Relaxed structures: NaAg3TiTe4

In NaAg3TiTe4, every Ti atom was replaced by V, Sn or Hf. Each began in the structure of NaAg3TiTe4, and the atoms and the lattice relaxed within its symmetry.

NaAg3TiTe4 (P-43m), relaxed in PBEsol (VASP):
{"group": "P-43m", "cell": {"a": 6.491}, "sites": [["Ag", "3c", 0, 0.5, 0.5], ["Na", "1a", 0, 0, 0], ["Te", "4e", 0.266, 0.266, 0.266], ["Ti", "1b", 0.5, 0.5, 0.5]]}

NaAg3VTe4 (P-43m), spin-polarized, relaxed in PBEsol (VASP):
{"group": "P-43m", "cell": {"a": 6.486}, "sites": [["Ag", "3c", 0, 0.5, 0.5], ["Na", "1a", 0, 0, 0], ["Te", "4e", 0.2695, 0.2695, 0.2695], ["V", "1b", 0.5, 0.5, 0.5]]}

NaAg3SnTe4 (P-43m), unstable to distortion according to a learned potential, relaxed in PBEsol (VASP):
{"group": "P-43m", "cell": {"a": 6.66}, "sites": [["Ag", "3c", 0, 0.5, 0.5], ["Na", "1a", 0, 0, 0], ["Sn", "1b", 0.5, 0.5, 0.5], ["Te", "4e", 0.2599, 0.2599, 0.2599]]}
